Relaxed structures: I-42d CuBSe2(103) on I-42d CuAlS2(103)

1 cell of CuBSe2(103) on 1 of CuAlS2(103), with [010] along [010]; the film is strained by +2.4% and +0.1% in the plane and −0.6% along its normal. The learned potential PET-MAD placed the film on the substrate, for up to three pairs of terminations. DFT then relaxed up to 6 Å on each side of the interface, with the rest of the substrate held and the rest of the film rigid, and the same atoms of each slab alone.

The interface (14 Al, 14 B, 28 Cu, 28 S and 28 Se atoms), relaxed in r2SCAN+rVV10:
112
Lattice="5.2772 0 0 -2.6386 9.4837 0 0 0 53.76" pbc="T T F"
S 0.997 3.788 7.281
S 1.247 0.192 7.851
Cu 2.492 5.105 7.968
Cu 2.196 2.19 8.34
S -1.225 6.071 9.041
Al -0.462 8.17 9.027
Al 0.069 4.163 9.239
S 3.984 2.374 9.709
Cu 0.268 0.521 9.864
S 1.287 8.295 10.415
Cu 2.58 6.421 10.795
S 1.298 4.55 11.138
Al 2.657 2.773 11.486
S 1.334 0.958 11.864
Al 0.005 8.642 12.255
S -1.319 6.839 12.618
Cu 0 4.989 12.962
S 3.923 3.169 13.325
Cu 0 1.349 13.689
S 1.319 8.983 14.033
Al 2.639 7.192 14.415
S 1.354 5.371 14.778
Al 2.639 3.551 15.142
S 1.319 1.76 15.524
Cu 0 9.394 15.868
S -1.354 7.574 16.232
Cu 0 5.753 16.595
S 3.958 3.904 16.939
Al 0 2.113 17.322
S 3.993 0.292 17.685
Al 2.639 7.956 18.048
S 1.319 6.164 18.431
Cu 2.639 4.315 18.775
S 1.285 2.495 19.138
Cu 2.639 0.674 19.502
S -1.319 8.309 19.846
Al 0 6.517 20.228
S -1.284 4.697 20.591
Al 0 2.877 20.955
S 3.958 1.085 21.337
Cu 2.653 8.733 21.69
S 1.293 6.914 22.036
Cu 2.649 5.096 22.411
S 1.326 3.248 22.743
Al 2.634 1.448 23.123
S -1.303 9.129 23.526
Al 0.002 7.315 23.842
S -1.299 5.513 24.238
Cu -0.009 3.641 24.57
S 3.94 1.806 24.921
Cu 0.073 0.044 25.417
S 1.322 7.693 25.628
Al 2.624 5.896 26.007
S 1.411 4.033 26.334
Al 2.68 2.203 26.744
S 1.297 0.488 27.307
Cu 0.097 8.219 27.488
Se -1.317 6.313 27.941
Cu 0.207 4.478 28.19
Se 4.23 2.459 28.526
B 0.196 0.821 28.875
Se 1.73 8.561 29.238
B 2.851 6.803 29.608
Se 1.539 5.213 30.028
Cu 2.798 3.209 30.288
Se 1.319 1.356 30.581
Cu 0.183 9.043 30.961
Se -1.121 7.069 31.203
B 0.207 5.492 31.618
Se -0.843 3.703 31.968
B 0.223 1.908 32.286
Se 4.176 0.349 32.76
Cu 2.809 7.842 33.008
Se 1.303 6.021 33.32
Cu 2.826 4.211 33.657
Se 1.539 2.208 33.882
B 2.852 0.632 34.344
Se -0.849 8.325 34.684
B 0.218 6.53 35.025
Se -1.1 4.958 35.484
Cu 0.194 2.957 35.708
Se 3.942 1.147 36.047
Cu -2.451 8.821 36.384
Se 1.539 6.818 36.609
B 2.852 5.241 37.072
Se 1.79 3.451 37.412
B 2.856 1.656 37.752
Se 1.539 0.084 38.212
Cu 0.194 7.566 38.436
Se -1.336 5.756 38.775
Cu 0.187 3.947 39.112
Se 4.178 1.944 39.337
B 0.213 0.367 39.799
Se 1.79 8.06 40.139
B 2.856 6.266 40.48
Se 1.539 4.694 40.939
Cu 2.851 2.708 41.153
Se 1.304 0.927 41.49
Cu 0.179 8.589 41.87
Se -1.092 6.564 42.056
B 0.235 4.997 42.508
Se -0.881 3.232 42.879
B 0.226 1.508 43.189
Se 1.626 9.297 43.654
Cu 2.862 7.266 43.918
Se 1.263 5.514 44.219
Cu 2.93 3.671 44.727
B -0.049 9.454 44.651
Se 1.531 1.666 44.806
B -0.255 6.017 45.469
Se -0.849 7.943 45.682
Se -1.209 4.782 46.517

The strained slab of I-42d CuBSe2(103) alone (14 B, 14 Cu and 28 Se atoms), relaxed in r2SCAN+rVV10:
56
Lattice="5.2772 0 0 -2.6386 9.4837 0 0 0 32" pbc="T T F"
Se -1.635 6.282 6.606
Se 4.17 2.289 7.041
Cu 0.039 7.746 6.992
Cu -0.375 4.481 7.489
Se 1.821 8.611 8.068
B -0.188 1.029 8.153
B 2.901 6.737 8.428
Cu 2.968 3.252 8.934
Se 1.503 5.196 8.87
Se 1.295 1.433 9.451
Cu 0.155 9.052 9.747
Se -1.123 7.055 10.061
B 0.222 5.492 10.485
Se -0.863 3.712 10.818
B 0.228 1.946 11.185
Se 4.166 0.369 11.604
Cu 2.817 7.864 11.864
Se 1.307 6.042 12.187
Cu 2.829 4.233 12.524
Se 1.543 2.23 12.749
B 2.855 0.653 13.211
Se -0.845 8.346 13.552
B 0.221 6.551 13.892
Se -1.096 4.979 14.351
Cu 0.197 2.978 14.575
Se 3.945 1.168 14.914
Cu -2.448 8.842 15.252
Se 1.543 6.839 15.477
B 2.855 5.263 15.939
Se 1.793 3.472 16.279
B 2.86 1.677 16.619
Se 1.543 0.105 17.079
Cu 0.197 7.588 17.303
Se -1.332 5.778 17.642
Cu 0.191 3.968 17.979
Se 4.181 1.965 18.204
B 0.217 0.389 18.666
Se 1.793 8.082 19.007
B 2.86 6.287 19.347
Se 1.542 4.715 19.807
Cu 2.854 2.729 20.02
Se 1.308 0.949 20.357
Cu 0.182 8.61 20.737
Se -1.089 6.585 20.924
B 0.239 5.018 21.375
Se -0.878 3.253 21.746
B 0.229 1.53 22.056
Se 1.629 9.319 22.522
Cu 2.865 7.287 22.785
Se 1.266 5.535 23.087
B -0.045 9.476 23.518
Cu 2.933 3.693 23.594
Se 1.534 1.687 23.673
B -0.252 6.038 24.336
Se -0.846 7.965 24.549
Se -1.206 4.803 25.384

The interface (14 Al, 14 B, 28 Cu, 28 S and 28 Se atoms), relaxed in r2SCAN+rVV10:
112
Lattice="5.2772 0 0 -2.6386 9.4837 0 0 0 53.76" pbc="T T F"
S -1.373 5.279 7.365
S 4.018 1.617 8.159
Al -0.472 3.716 8.421
S 1.372 7.512 9.165
Cu 2.916 5.527 9.328
Al 4.896 0.013 9.373
S 1.291 3.83 9.84
Cu 2.837 2.025 10.087
S 1.447 0.225 10.598
Al 0.01 7.776 10.904
S -1.312 6.006 11.319
Al 0.039 4.224 11.665
S 3.973 2.439 12.048
Cu -0.015 0.552 12.33
S 1.278 8.23 12.757
Cu 2.639 6.428 13.125
S 1.319 4.578 13.469
Al 2.639 2.787 13.851
S 1.354 0.967 14.215
Al 0 8.63 14.578
S -1.319 6.839 14.96
Cu 0 4.989 15.305
S 3.923 3.169 15.668
Cu 0 1.349 16.031
S 1.319 8.983 16.375
Al 2.639 7.192 16.758
S 1.354 5.371 17.121
Al 2.639 3.551 17.485
S 1.319 1.76 17.867
Cu 0 9.394 18.211
S -1.354 7.574 18.574
Cu 0 5.753 18.938
S 3.958 3.904 19.282
Al 0 2.113 19.664
S 3.993 0.292 20.028
Al 2.639 7.956 20.391
S 1.319 6.164 20.773
Cu 2.639 4.315 21.117
S 1.285 2.495 21.481
Cu 2.639 0.674 21.844
S -1.322 8.318 22.184
Al -0.016 6.514 22.551
S -1.309 4.707 22.952
Al -0.007 2.891 23.287
S 3.957 1.104 23.695
Cu 2.62 8.72 24.01
S 1.285 6.882 24.345
Cu 2.679 5.103 24.821
S 1.304 3.268 25.079
Al 2.633 1.492 25.489
S -1.246 9.124 25.783
Al 0.006 7.272 26.155
S -1.358 5.535 26.7
Cu -0.007 3.697 26.913
S 3.881 1.915 27.353
Cu 0.062 0.183 27.556
Se 1.575 7.539 27.905
B 2.808 5.886 28.247
Se 1.711 4.129 28.599
B 2.856 2.369 28.922
Se 1.515 0.791 29.365
Cu 0.135 8.28 29.659
Se -1.338 6.415 29.946
Cu 0.163 4.613 30.322
Se 4.138 2.636 30.544
B 0.198 1.076 30.969
Se 1.782 8.771 31.329
B 2.84 6.971 31.639
Se 1.52 5.415 32.115
Cu 2.799 3.423 32.355
Se 1.291 1.602 32.673
Cu 0.169 9.271 33.018
Se -1.12 7.272 33.23
B 0.199 5.714 33.696
Se -0.863 3.923 34.036
B 0.204 2.128 34.376
Se 4.163 0.556 34.836
Cu 2.818 8.039 35.059
Se 1.289 6.229 35.398
Cu 2.812 4.419 35.736
Se 1.525 2.416 35.961
B 2.838 0.84 36.423
Se -0.863 8.533 36.763
B 0.203 6.738 37.103
Se -1.114 5.166 37.563
Cu 0.18 3.165 37.787
Se 3.928 1.355 38.126
Cu -2.465 9.029 38.463
Se 1.525 7.026 38.688
B 2.838 5.45 39.151
Se 1.776 3.659 39.491
B 2.842 1.864 39.831
Se 1.525 0.292 40.291
Cu 0.18 7.774 40.514
Se -1.35 5.965 40.853
Cu 0.173 4.155 41.191
Se 4.155 2.165 41.422
B 0.208 0.587 41.858
Se 1.758 8.309 42.219
B 2.852 6.536 42.55
Se 1.504 4.973 42.982
Cu 2.768 2.96 43.252
Se 1.283 1.112 43.582
Cu 0.318 8.785 44.106
Se -1.141 6.837 44.165
B 0.245 5.289 44.616
B -0.186 1.514 44.903
Se -0.853 3.406 44.934
Cu 2.269 7.531 45.542
Se 4.178 0.242 46
Cu 2.676 4.268 46.083
Se 1.009 5.736 46.431

The strained slab of I-42d CuBSe2(103) alone (14 B, 14 Cu and 28 Se atoms), relaxed in r2SCAN+rVV10:
56
Lattice="5.2772 0 0 -2.6386 9.4837 0 0 0 32" pbc="T T F"
Se 1.383 7.227 6.608
Se 1.79 4.076 7.432
B 2.341 6.017 7.679
Se 1.52 0.885 8.322
Cu 0.276 8.364 8.399
B 2.578 2.586 8.511
Se -1.389 6.518 8.91
Cu 0.228 4.76 9.173
Se 4.274 2.721 9.468
B 0.227 1.02 9.949
Se 1.76 8.785 10.255
B 2.878 7.026 10.632
Se 1.542 5.456 11.063
Cu 2.834 3.426 11.226
Se 1.304 1.609 11.635
Cu 0.199 9.291 11.971
Se -1.101 7.311 12.216
B 0.204 5.736 12.646
Se -0.858 3.945 12.986
B 0.208 2.15 13.327
Se 4.168 0.578 13.786
Cu 2.823 8.06 14.01
Se 1.294 6.251 14.349
Cu 2.816 4.441 14.687
Se 1.53 2.438 14.912
B 2.842 0.862 15.374
Se -0.858 8.555 15.714
B 0.208 6.76 16.054
Se -1.109 5.188 16.514
Cu 0.184 3.186 16.738
Se 3.932 1.377 17.077
Cu -2.461 9.051 17.414
Se 1.53 7.048 17.639
B 2.842 5.471 18.102
Se 1.78 3.681 18.442
B 2.847 1.886 18.782
Se 1.53 0.314 19.241
Cu 0.184 7.796 19.465
Se -1.345 5.986 19.804
Cu 0.178 4.177 20.142
Se 4.159 2.187 20.373
B 0.213 0.609 20.809
Se 1.762 8.33 21.17
B 2.857 6.558 21.501
Se 1.509 4.995 21.933
Cu 2.773 2.982 22.203
Se 1.288 1.134 22.532
Se -1.136 6.859 23.115
Cu 0.323 8.807 23.057
B 0.25 5.311 23.567
B -0.181 1.536 23.854
Se -0.848 3.428 23.885
Cu 2.274 7.553 24.493
Se 4.183 0.264 24.951
Cu 2.68 4.29 25.034
Se 1.014 5.758 25.382

The interface (14 Al, 14 B, 28 Cu, 28 S and 28 Se atoms), relaxed in r2SCAN+rVV10:
112
Lattice="5.2772 0 0 -2.6386 9.4837 0 0 0 53.76" pbc="T T F"
S 0.997 3.788 7.425
S 1.247 0.192 7.995
Cu 2.492 5.105 8.112
Cu 2.196 2.19 8.483
S -1.225 6.071 9.185
Al -0.462 8.17 9.17
Al 0.069 4.163 9.383
S 3.984 2.374 9.852
Cu 0.268 0.521 10.008
S 1.287 8.295 10.559
Cu 2.58 6.421 10.939
S 1.298 4.55 11.282
Al 2.657 2.773 11.63
S 1.334 0.958 12.008
Al 0.005 8.642 12.399
S -1.319 6.839 12.761
Cu 0 4.989 13.106
S 3.923 3.169 13.469
Cu 0 1.349 13.832
S 1.319 8.983 14.176
Al 2.639 7.192 14.559
S 1.354 5.371 14.922
Al 2.639 3.551 15.285
S 1.319 1.76 15.668
Cu 0 9.394 16.012
S -1.354 7.574 16.375
Cu 0 5.753 16.739
S 3.958 3.904 17.083
Al 0 2.113 17.465
S 3.993 0.292 17.829
Al 2.639 7.956 18.192
S 1.319 6.164 18.574
Cu 2.639 4.315 18.919
S 1.285 2.495 19.282
Cu 2.639 0.674 19.645
S -1.319 8.309 19.989
Al 0 6.517 20.372
S -1.284 4.697 20.735
Al 0 2.877 21.098
S 3.958 1.085 21.481
Cu 2.664 8.736 21.839
S 1.294 6.922 22.167
Cu 2.592 5.077 22.499
S 1.304 3.231 22.923
Al 2.633 1.437 23.275
S -1.276 9.108 23.667
Al 0.053 7.293 24.022
S -1.298 5.469 24.267
Cu 0.021 3.666 24.785
S 3.885 1.868 25.113
Cu 0.025 0.06 25.499
S 1.376 7.67 25.784
Al 2.713 5.921 26.067
S 1.31 4.117 26.646
Al 2.63 2.203 26.951
S 1.249 0.485 27.37
Se -1.003 6.226 27.804
B 0.112 4.577 28.191
Se 4.354 2.781 28.621
B 0.271 0.921 28.92
Se 1.482 8.931 29.219
Cu 2.779 6.953 29.532
Se 1.288 5.078 29.865
Cu 2.751 3.282 30.293
Se 1.507 1.277 30.539
B 0.248 9.203 30.882
Se -0.855 7.429 31.24
B 0.196 5.64 31.567
Se -1.117 4.071 32.052
Cu 0.146 2.078 32.32
Se 3.943 0.24 32.612
Cu 2.831 7.915 32.947
Se 1.522 5.927 33.16
B 2.843 4.366 33.633
Se 1.781 2.575 33.973
B 2.848 0.78 34.313
Se -1.108 8.692 34.773
Cu 0.185 6.69 34.997
Se -1.344 4.881 35.336
Cu 0.179 3.071 35.673
Se 4.169 1.068 35.898
B -2.434 8.975 36.361
Se 1.781 7.185 36.701
B 2.848 5.39 37.041
Se 1.53 3.818 37.501
Cu 2.824 1.816 37.724
Se 1.295 0.007 38.063
Cu 0.179 7.681 38.401
Se -1.108 5.678 38.626
B 0.205 4.101 39.088
Se 4.42 2.311 39.428
B 0.209 0.516 39.768
Se 1.53 8.428 40.228
Cu 2.824 6.426 40.452
Se 1.294 4.616 40.791
Cu 2.817 2.807 41.128
Se 1.522 0.817 41.359
B 0.214 8.723 41.796
Se -0.876 6.96 42.156
B 0.219 5.188 42.487
Se 4.148 3.625 42.919
Cu 0.135 1.612 43.189
Se 1.289 9.247 43.519
Cu 2.962 7.437 44.043
Se 1.503 5.489 44.102
B 2.889 3.941 44.554
B 2.458 0.166 44.84
Se 1.791 2.058 44.872
Cu -0.364 6.183 45.48
Se -1.093 8.377 45.937
Cu 0.043 2.92 46.021
Se 3.653 4.388 46.369
